Relaxed structures from a DFT study of Ag on Ti's site at the prismatic ⟨a⟩ edge dislocation in Ti (P63/mmc)

They can include metastable forms and reference structures, such as a clean host or a free molecule. Learned potentials proposed many of the starting structures, and made any amorphous part.

The defect in the dipole's cell (AgTi647), relaxed in PBEsol with the first 422 atoms held:
648
Lattice="39.0903 0 0 1.3669 30.2865 0 0 0 9.1859" pbc="T T T"
Ti 32.385 1.411 0.001
Ti 35.373 1.464 0.001
Ti 38.375 1.549 0.001
Ti 2.349 1.72 0.001
Ti 17.387 1.731 0.001
Ti 5.351 1.794 0.001
Ti 8.366 1.8 0.001
Ti 11.387 1.804 0.001
Ti 14.396 1.802 0.001
Ti 24.913 3.932 0.001
Ti 27.893 3.876 0.001
Ti 30.874 3.868 0.001
Ti 33.861 3.909 0.001
Ti 21.937 4.013 0.001
Ti 36.849 3.979 0.001
Ti 0.764 4.079 0.001
Ti 18.945 4.115 0.001
Ti 3.854 4.269 0.001
Ti 6.862 4.295 0.001
Ti 9.87 4.295 0.001
Ti 12.877 4.305 0.001
Ti 15.878 4.289 0.001
Ti 26.432 6.398 0.001
Ti 29.382 6.362 0.001
Ti 32.337 6.375 0.001
Ti 35.302 6.436 0.001
Ti 23.477 6.478 0.001
Ti 38.282 6.525 0.001
Ti 2.228 6.642 0.002
Ti 20.506 6.574 0.001
Ti 17.483 6.685 0.001
Ti 5.391 6.898 0.001
Ti 8.375 6.884 0.002
Ti 11.351 6.891 0.001
Ti 14.333 6.92 0.001
Ti 27.943 8.894 0.002
Ti 30.827 8.877 0.002
Ti 33.71 8.913 0.002
Ti 25.071 8.961 0.001
Ti 36.578 9 0.001
Ti 22.211 9.059 0.001
Ti 39.423 9.109 0.001
Ti 19.377 9.171 0.001
Ti 3.113 9.296 0.001
Ti 16.602 9.344 0.001
Ti 5.839 9.607 0.001
Ti 8.523 9.632 0
Ti 11.192 9.638 0.001
Ti 13.875 9.627 0
Ti 32.224 11.43 0.001
Ti 35.054 11.508 0.001
Ti 37.869 11.627 0.001
Ti 20.923 11.703 0.001
Ti 1.561 11.802 0.001
Ti 18.141 11.864 0.001
Ti 4.327 12.024 0.001
Ti 15.372 12.058 0
Ti 7.117 12.158 0
Ti 9.85 12.176 0
Ti 12.583 12.172 0
Ti 36.386 14.142 0.001
Ti 39.161 14.312 0.001
Ti 2.85 14.49 0
Ti 16.836 14.532 0
Ti 5.649 14.619 0
Ti 14.035 14.642 0
Ti 8.451 14.713 0
Ti 11.234 14.721 0
Ti 37.693 16.821 0.001
Ti 1.383 16.986 0.001
Ti 4.19 17.102 0
Ti 15.478 17.134 0
Ti 7.008 17.199 0
Ti 12.66 17.216 0
Ti 9.834 17.254 0
Ti 38.987 19.47 0.001
Ti 2.712 19.585 0
Ti 5.546 19.679 0
Ti 8.393 19.742 0
Ti 14.098 19.705 0
Ti 11.25 19.751 0
Ti 1.205 22.046 0.001
Ti 4.048 22.139 0
Ti 6.919 22.209 0
Ti 9.806 22.24 0
Ti 12.693 22.23 0
Ti 38.474 24.483 0.001
Ti 2.381 24.583 0.001
Ti 5.343 24.656 0.001
Ti 8.299 24.703 0.001
Ti 11.252 24.716 0.001
Ti 14.201 24.69 0
Ti 39.858 26.967 0.001
Ti 3.774 27.076 0.001
Ti 6.763 27.138 0.001
Ti 15.732 27.129 0.001
Ti 9.754 27.17 0.001
Ti 12.748 27.167 0.001
Ti 38.268 29.313 0.001
Ti 2.236 29.48 0.001
Ti 5.241 29.573 0.001
Ti 8.236 29.614 0.001
Ti 11.249 29.623 0.001
Ti 14.257 29.614 0.001
Ti 17.243 29.571 0.001
Ti 33.896 0.686 2.298
Ti 36.899 0.769 2.298
Ti 0.867 0.935 2.298
Ti 3.864 1.004 2.298
Ti 6.856 1.041 2.298
Ti 9.875 1.048 2.298
Ti 12.889 1.037 2.298
Ti 15.872 0.995 2.297
Ti 26.385 3.129 2.298
Ti 29.379 3.104 2.298
Ti 32.376 3.125 2.298
Ti 23.403 3.187 2.298
Ti 35.368 3.178 2.298
Ti 20.412 3.292 2.297
Ti 38.373 3.281 2.298
Ti 2.346 3.454 2.298
Ti 5.339 3.489 2.298
Ti 8.357 3.471 2.298
Ti 11.383 3.473 2.298
Ti 14.395 3.491 2.297
Ti 17.376 3.454 2.297
Ti 24.949 5.619 2.298
Ti 27.9 5.572 2.298
Ti 30.854 5.567 2.298
Ti 33.814 5.604 2.298
Ti 22 5.694 2.297
Ti 36.776 5.669 2.298
Ti 0.678 5.772 2.298
Ti 19.022 5.796 2.297
Ti 3.771 5.925 2.298
Ti 6.843 5.861 2.298
Ti 9.865 5.852 2.298
Ti 12.887 5.869 2.298
Ti 15.95 5.94 2.297
Ti 29.377 8.042 2.298
Ti 23.627 8.146 2.298
Ti 26.494 8.072 2.298
Ti 32.266 8.056 2.298
Ti 35.148 8.111 2.298
Ti 20.787 8.239 2.297
Ti 38.002 8.199 2.298
Ti 1.756 8.311 2.298
Ti 7.156 8.42 2.299
Ti 9.861 8.409 2.297
Ti 12.566 8.43 2.298
Ti 17.958 8.35 2.297
Ti 4.507 8.522 2.297
Ti 15.214 8.545 2.297
Ti 30.805 10.533 2.298
Ti 33.66 10.571 2.298
Ti 22.278 10.708 2.297
Ti 36.501 10.655 2.298
Ti 19.467 10.822 2.297
Ti 39.325 10.765 2.298
Ti 3.027 10.933 2.298
Ti 8.491 11.031 2.296
Ti 11.216 11.036 2.297
Ti 16.682 10.976 2.297
Ti 5.783 11.106 2.297
Ti 13.925 11.126 2.296
Ti 35.032 13.135 2.298
Ti 37.844 13.247 2.298
Ti 1.539 13.408 2.297
Ti 18.159 13.468 2.297
Ti 4.312 13.583 2.297
Ti 15.382 13.616 2.296
Ti 7.101 13.678 2.296
Ti 9.845 13.676 2.296
Ti 12.59 13.691 2.296
Ti 39.16 15.911 2.297
Ti 2.842 16.089 2.297
Ti 16.836 16.133 2.297
Ti 5.642 16.208 2.297
Ti 14.029 16.231 2.296
Ti 8.444 16.283 2.297
Ti 11.225 16.29 2.296
Ti 1.352 18.601 2.297
Ti 4.16 18.729 2.297
Ti 6.988 18.82 2.297
Ti 12.653 18.835 2.297
Ti 15.484 18.76 2.297
Ti 9.82 18.866 2.297
Ti 38.881 21.12 2.297
Ti 2.621 21.239 2.297
Ti 5.482 21.335 2.297
Ti 8.358 21.395 2.297
Ti 11.242 21.402 2.297
Ti 14.12 21.357 2.297
Ti 39.953 23.716 2.297
Ti 3.851 23.811 2.297
Ti 6.816 23.886 2.297
Ti 9.772 23.919 2.297
Ti 12.721 23.905 2.297
Ti 38.375 26.168 2.297
Ti 2.291 26.268 2.297
Ti 5.279 26.346 2.297
Ti 8.265 26.399 2.297
Ti 11.247 26.414 2.297
Ti 14.226 26.38 2.297
Ti 36.784 28.528 2.297
Ti 39.85 28.698 2.297
Ti 3.764 28.789 2.297
Ti 6.75 28.849 2.297
Ti 15.731 28.833 2.297
Ti 9.744 28.885 2.297
Ti 12.745 28.879 2.297
Ti 32.385 1.41 4.594
Ti 35.373 1.464 4.594
Ti 38.375 1.549 4.594
Ti 2.349 1.72 4.594
Ti 17.387 1.73 4.594
Ti 5.351 1.794 4.594
Ti 8.366 1.8 4.594
Ti 11.387 1.803 4.594
Ti 14.396 1.802 4.594
Ti 24.913 3.932 4.594
Ti 27.893 3.875 4.594
Ti 30.874 3.868 4.594
Ti 33.861 3.909 4.594
Ti 21.937 4.013 4.594
Ti 36.849 3.979 4.594
Ti 0.764 4.079 4.594
Ti 18.945 4.115 4.594
Ti 3.854 4.269 4.594
Ti 6.862 4.295 4.594
Ti 9.87 4.295 4.594
Ti 12.877 4.305 4.594
Ti 15.878 4.289 4.594
Ti 26.432 6.398 4.594
Ti 29.382 6.362 4.594
Ti 32.337 6.375 4.594
Ti 35.302 6.436 4.594
Ti 23.477 6.478 4.594
Ti 38.282 6.525 4.594
Ti 2.228 6.642 4.595
Ti 20.506 6.574 4.594
Ti 17.483 6.685 4.594
Ti 5.39 6.898 4.594
Ti 8.375 6.884 4.595
Ti 11.351 6.89 4.594
Ti 14.332 6.92 4.594
Ti 27.943 8.894 4.594
Ti 30.827 8.877 4.595
Ti 33.71 8.913 4.595
Ti 25.071 8.961 4.594
Ti 36.578 9 4.594
Ti 22.211 9.059 4.594
Ti 39.423 9.109 4.594
Ti 19.377 9.171 4.594
Ti 3.113 9.296 4.594
Ti 16.602 9.344 4.594
Ti 5.839 9.607 4.594
Ti 8.523 9.632 4.593
Ti 11.192 9.638 4.594
Ti 13.875 9.628 4.593
Ti 32.224 11.43 4.594
Ti 35.054 11.508 4.594
Ti 37.869 11.626 4.594
Ti 20.923 11.703 4.594
Ti 1.561 11.802 4.594
Ti 18.142 11.864 4.594
Ti 4.327 12.024 4.593
Ti 15.372 12.058 4.593
Ti 7.117 12.158 4.593
Ti 9.85 12.176 4.593
Ti 12.583 12.172 4.593
Ti 36.386 14.142 4.594
Ti 39.161 14.313 4.594
Ti 2.85 14.49 4.593
Ti 16.836 14.532 4.593
Ti 5.649 14.619 4.593
Ti 14.035 14.642 4.593
Ti 8.451 14.714 4.593
Ti 11.234 14.721 4.593
Ti 37.693 16.821 4.594
Ti 1.383 16.986 4.594
Ti 4.19 17.102 4.593
Ti 15.478 17.134 4.593
Ti 7.008 17.199 4.593
Ti 12.66 17.216 4.593
Ti 9.834 17.254 4.593
Ti 38.987 19.47 4.594
Ti 2.712 19.585 4.593
Ti 5.546 19.679 4.593
Ti 8.393 19.742 4.593
Ti 14.098 19.705 4.593
Ti 11.25 19.751 4.593
Ti 1.205 22.046 4.594
Ti 4.048 22.139 4.593
Ti 6.919 22.209 4.593
Ti 9.806 22.24 4.593
Ti 12.693 22.23 4.593
Ti 38.474 24.483 4.594
Ti 2.381 24.582 4.593
Ti 5.343 24.656 4.594
Ti 8.299 24.703 4.593
Ti 11.252 24.716 4.593
Ti 14.201 24.69 4.593
Ti 39.858 26.967 4.594
Ti 3.774 27.076 4.594
Ti 6.763 27.138 4.594
Ti 15.732 27.129 4.594
Ti 9.754 27.17 4.594
Ti 12.748 27.167 4.594
Ti 38.268 29.313 4.594
Ti 2.236 29.48 4.594
Ti 5.241 29.573 4.594
Ti 8.236 29.614 4.594
Ti 11.249 29.623 4.594
Ti 14.257 29.615 4.594
Ti 17.243 29.571 4.594
Ti 33.896 0.685 6.891
Ti 36.899 0.769 6.89
Ti 0.867 0.935 6.891
Ti 3.864 1.004 6.89
Ti 6.856 1.041 6.891
Ti 9.875 1.048 6.891
Ti 12.889 1.037 6.89
Ti 15.872 0.995 6.89
Ti 26.385 3.129 6.891
Ti 29.379 3.104 6.891
Ti 32.376 3.125 6.891
Ti 23.403 3.187 6.89
Ti 35.368 3.178 6.891
Ti 20.412 3.292 6.89
Ti 38.373 3.281 6.891
Ti 2.346 3.454 6.891
Ti 5.339 3.489 6.891
Ti 8.357 3.471 6.891
Ti 11.383 3.473 6.891
Ti 14.395 3.491 6.89
Ti 17.376 3.454 6.89
Ti 24.949 5.619 6.891
Ti 27.901 5.572 6.891
Ti 30.854 5.567 6.891
Ti 33.814 5.604 6.891
Ti 22 5.694 6.89
Ti 36.776 5.669 6.891
Ti 0.678 5.773 6.891
Ti 19.022 5.796 6.89
Ti 3.771 5.925 6.891
Ti 6.843 5.861 6.89
Ti 9.865 5.852 6.891
Ti 12.887 5.869 6.891
Ti 15.95 5.94 6.89
Ti 29.377 8.042 6.891
Ti 23.627 8.146 6.891
Ti 26.494 8.072 6.891
Ti 32.266 8.056 6.891
Ti 35.148 8.111 6.891
Ti 20.787 8.239 6.89
Ti 38.002 8.199 6.891
Ti 1.756 8.311 6.891
Ti 7.156 8.42 6.893
Ti 9.861 8.409 6.89
Ti 12.566 8.43 6.89
Ti 17.958 8.35 6.89
Ti 4.507 8.522 6.89
Ti 15.214 8.545 6.89
Ti 30.805 10.533 6.891
Ti 33.66 10.571 6.891
Ti 22.278 10.708 6.89
Ti 36.501 10.655 6.891
Ti 19.467 10.822 6.89
Ti 39.325 10.765 6.891
Ti 3.027 10.933 6.891
Ti 8.491 11.031 6.889
Ti 11.216 11.037 6.89
Ti 16.682 10.977 6.89
Ti 5.783 11.106 6.89
Ti 13.925 11.126 6.889
Ti 35.033 13.135 6.891
Ti 37.844 13.247 6.891
Ti 1.539 13.408 6.89
Ti 18.159 13.468 6.89
Ti 4.312 13.583 6.89
Ti 15.382 13.616 6.889
Ti 7.101 13.678 6.889
Ti 9.845 13.676 6.89
Ti 12.59 13.691 6.889
Ti 39.16 15.911 6.89
Ti 2.842 16.089 6.89
Ti 16.835 16.133 6.89
Ti 5.642 16.209 6.89
Ti 14.029 16.231 6.89
Ti 8.444 16.283 6.89
Ti 11.226 16.29 6.89
Ti 1.352 18.601 6.89
Ti 4.16 18.729 6.89
Ti 6.988 18.82 6.89
Ti 12.653 18.835 6.89
Ti 15.484 18.76 6.89
Ti 9.82 18.866 6.89
Ti 38.881 21.12 6.891
Ti 2.621 21.239 6.89
Ti 5.482 21.335 6.89
Ti 8.358 21.395 6.89
Ti 11.242 21.402 6.89
Ti 14.12 21.357 6.89
Ti 39.953 23.716 6.89
Ti 3.851 23.811 6.89
Ti 6.816 23.886 6.89
Ti 9.772 23.919 6.89
Ti 12.721 23.905 6.89
Ti 38.375 26.168 6.89
Ti 2.291 26.268 6.89
Ti 5.279 26.346 6.89
Ti 8.265 26.399 6.89
Ti 11.247 26.414 6.89
Ti 14.226 26.38 6.89
Ti 36.784 28.528 6.89
Ti 39.85 28.698 6.89
Ti 3.764 28.789 6.89
Ti 6.75 28.849 6.89
Ti 15.731 28.832 6.89
Ti 9.744 28.885 6.89
Ti 12.745 28.879 6.89
Ti 26.39 1.417 0.001
Ti 29.381 1.38 0.001
Ti 23.41 1.483 0.001
Ti 20.422 1.572 0.001
Ti 29.386 11.418 0.001
Ti 26.555 11.477 0.001
Ti 23.728 11.573 0.001
Ti 27.993 14.006 0.001
Ti 30.788 13.971 0.001
Ti 33.585 14.034 0.001
Ti 25.19 14.093 0.001
Ti 22.402 14.232 0.001
Ti 19.623 14.39 0.001
Ti 26.635 16.613 0
Ti 29.407 16.573 0.001
Ti 32.141 16.574 0.001
Ti 34.923 16.655 0.001
Ti 23.861 16.758 0
Ti 21.092 16.913 0.001
Ti 18.291 17.036 0.001
Ti 28.046 19.126 0.001
Ti 25.351 19.22 0.001
Ti 30.744 19.234 0.001
Ti 33.464 19.157 0
Ti 36.207 19.306 0.001
Ti 22.593 19.435 0
Ti 19.761 19.532 0
Ti 16.935 19.625 0.001
Ti 34.744 21.74 0.002
Ag 26.815 21.781 0
Ti 29.487 21.897 0.001
Ti 37.466 21.933 0.001
Ti 21.265 21.995 0
Ti 18.427 22.097 0.001
Ti 15.569 22.176 0
Ti 26.033 24.316 0.001
Ti 35.335 24.343 0.001
Ti 23.09 24.447 0.001
Ti 29.244 24.426 0
Ti 32.281 24.42 0.001
Ti 17.141 24.629 0.001
Ti 20.086 24.554 0
Ti 27.697 26.732 0.001
Ti 24.742 26.821 0
Ti 30.752 26.796 0.001
Ti 33.793 26.789 0.001
Ti 36.794 26.79 0.001
Ti 21.685 26.95 0.001
Ti 18.704 27.059 0.001
Ti 29.236 29.212 0.001
Ti 32.273 29.223 0.001
Ti 23.26 29.323 0.001
Ti 26.237 29.262 0.001
Ti 35.273 29.253 0.001
Ti 20.23 29.479 0.001
Ti 27.869 0.649 2.298
Ti 24.877 0.684 2.298
Ti 30.895 0.658 2.296
Ti 21.884 0.768 2.296
Ti 18.853 0.921 2.298
Ti 27.949 10.547 2.298
Ti 25.107 10.612 2.297
Ti 29.375 13.036 2.298
Ti 26.551 13.098 2.298
Ti 32.211 13.051 2.297
Ti 23.737 13.195 2.297
Ti 20.939 13.322 2.296
Ti 30.781 15.541 2.296
Ti 27.986 15.583 2.298
Ti 33.583 15.62 2.298
Ti 25.182 15.681 2.296
Ti 36.381 15.738 2.297
Ti 22.398 15.834 2.297
Ti 19.622 15.999 2.296
Ti 29.401 18.081 2.296
Ti 32.128 18.097 2.293
Ti 26.642 18.17 2.303
Ti 34.907 18.201 2.296
Ti 23.875 18.335 2.299
Ti 37.668 18.414 2.298
Ti 21.114 18.53 2.289
Ti 18.31 18.657 2.296
Ti 28.1 20.588 2.336
Ti 30.746 20.646 2.281
Ti 33.416 20.625 2.302
Ti 25.426 20.836 2.303
Ti 36.122 20.92 2.298
Ti 22.681 21.052 2.293
Ti 19.847 21.176 2.299
Ti 16.991 21.275 2.296
Ti 27.803 23.379 2.329
Ti 30.762 23.386 2.293
Ti 33.743 23.352 2.299
Ti 24.612 23.551 2.338
Ti 36.907 23.605 2.295
Ti 21.601 23.666 2.293
Ti 15.666 23.845 2.297
Ti 18.62 23.761 2.297
Ti 26.237 25.953 2.291
Ti 29.26 25.983 2.305
Ti 32.273 25.981 2.296
Ti 35.277 25.988 2.296
Ti 23.174 26.129 2.294
Ti 20.176 26.228 2.301
Ti 17.198 26.311 2.297
Ti 24.734 28.521 2.305
Ti 27.723 28.455 2.288
Ti 30.76 28.479 2.296
Ti 33.78 28.476 2.299
Ti 21.694 28.67 2.296
Ti 18.705 28.764 2.297
Ti 26.391 1.422 4.594
Ti 29.383 1.382 4.594
Ti 23.41 1.478 4.594
Ti 20.424 1.572 4.594
Ti 29.387 11.417 4.594
Ti 26.554 11.474 4.594
Ti 23.729 11.571 4.594
Ti 27.994 14.003 4.593
Ti 30.79 13.97 4.594
Ti 33.586 14.033 4.594
Ti 25.189 14.092 4.594
Ti 22.4 14.227 4.594
Ti 19.624 14.389 4.594
Ti 26.631 16.606 4.593
Ti 29.413 16.559 4.594
Ti 32.142 16.576 4.593
Ti 23.863 16.749 4.593
Ti 34.926 16.654 4.594
Ti 21.086 16.914 4.593
Ti 18.287 17.033 4.594
Ti 28.066 19.127 4.593
Ti 33.467 19.149 4.593
Ti 30.765 19.234 4.594
Ti 25.326 19.259 4.593
Ti 36.206 19.306 4.594
Ti 22.558 19.408 4.593
Ti 19.76 19.524 4.594
Ti 16.934 19.625 4.593
Ti 26.782 21.71 4.593
Ti 34.737 21.742 4.595
Ti 29.411 21.845 4.593
Ti 24.084 21.87 4.592
Ti 32.096 21.858 4.592
Ti 37.466 21.935 4.594
Ti 21.267 22.004 4.593
Ti 18.427 22.093 4.593
Ti 15.57 22.176 4.593
Ti 26.192 24.337 4.594
Ti 35.344 24.344 4.594
Ti 29.255 24.414 4.593
Ti 32.285 24.421 4.594
Ti 20.09 24.545 4.594
Ti 23.06 24.456 4.593
Ti 17.143 24.63 4.593
Ti 24.736 26.785 4.594
Ti 27.712 26.777 4.594
Ti 30.773 26.806 4.594
Ti 33.8 26.786 4.594
Ti 36.794 26.791 4.594
Ti 21.703 26.952 4.594
Ti 18.704 27.059 4.594
Ti 29.234 29.211 4.594
Ti 32.27 29.229 4.594
Ti 23.259 29.325 4.594
Ti 26.255 29.258 4.594
Ti 35.276 29.255 4.594
Ti 20.233 29.474 4.594
Ti 28.099 20.587 6.849
Ti 27.869 0.649 6.89
Ti 24.878 0.684 6.89
Ti 30.895 0.658 6.892
Ti 21.884 0.768 6.891
Ti 18.853 0.921 6.889
Ti 27.949 10.546 6.891
Ti 25.107 10.612 6.891
Ti 29.375 13.036 6.89
Ti 26.551 13.098 6.889
Ti 32.211 13.051 6.891
Ti 23.737 13.195 6.89
Ti 20.939 13.322 6.891
Ti 30.781 15.541 6.891
Ti 27.985 15.583 6.889
Ti 33.583 15.62 6.89
Ti 25.183 15.682 6.891
Ti 36.381 15.738 6.891
Ti 22.398 15.834 6.889
Ti 19.622 15.999 6.89
Ti 29.401 18.083 6.891
Ti 32.128 18.097 6.893
Ti 26.642 18.17 6.883
Ti 34.906 18.201 6.891
Ti 23.875 18.336 6.887
Ti 37.668 18.414 6.89
Ti 21.114 18.53 6.897
Ti 18.31 18.657 6.89
Ti 30.746 20.647 6.906
Ti 33.415 20.625 6.884
Ti 25.427 20.836 6.883
Ti 36.122 20.92 6.89
Ti 22.68 21.052 6.892
Ti 19.847 21.176 6.887
Ti 16.991 21.275 6.89
Ti 27.804 23.379 6.857
Ti 30.763 23.386 6.892
Ti 33.743 23.352 6.889
Ti 24.612 23.551 6.85
Ti 36.907 23.605 6.892
Ti 21.602 23.667 6.895
Ti 15.666 23.845 6.889
Ti 18.62 23.76 6.889
Ti 26.238 25.953 6.897
Ti 29.26 25.983 6.881
Ti 32.273 25.981 6.892
Ti 35.277 25.988 6.891
Ti 23.174 26.129 6.894
Ti 20.175 26.228 6.886
Ti 17.199 26.311 6.89
Ti 24.734 28.521 6.883
Ti 27.723 28.455 6.899
Ti 30.76 28.479 6.892
Ti 33.781 28.476 6.888
Ti 21.694 28.67 6.891
Ti 18.705 28.763 6.89
Ti 32.115 21.856 9.185
Ti 24.029 21.952 9.184
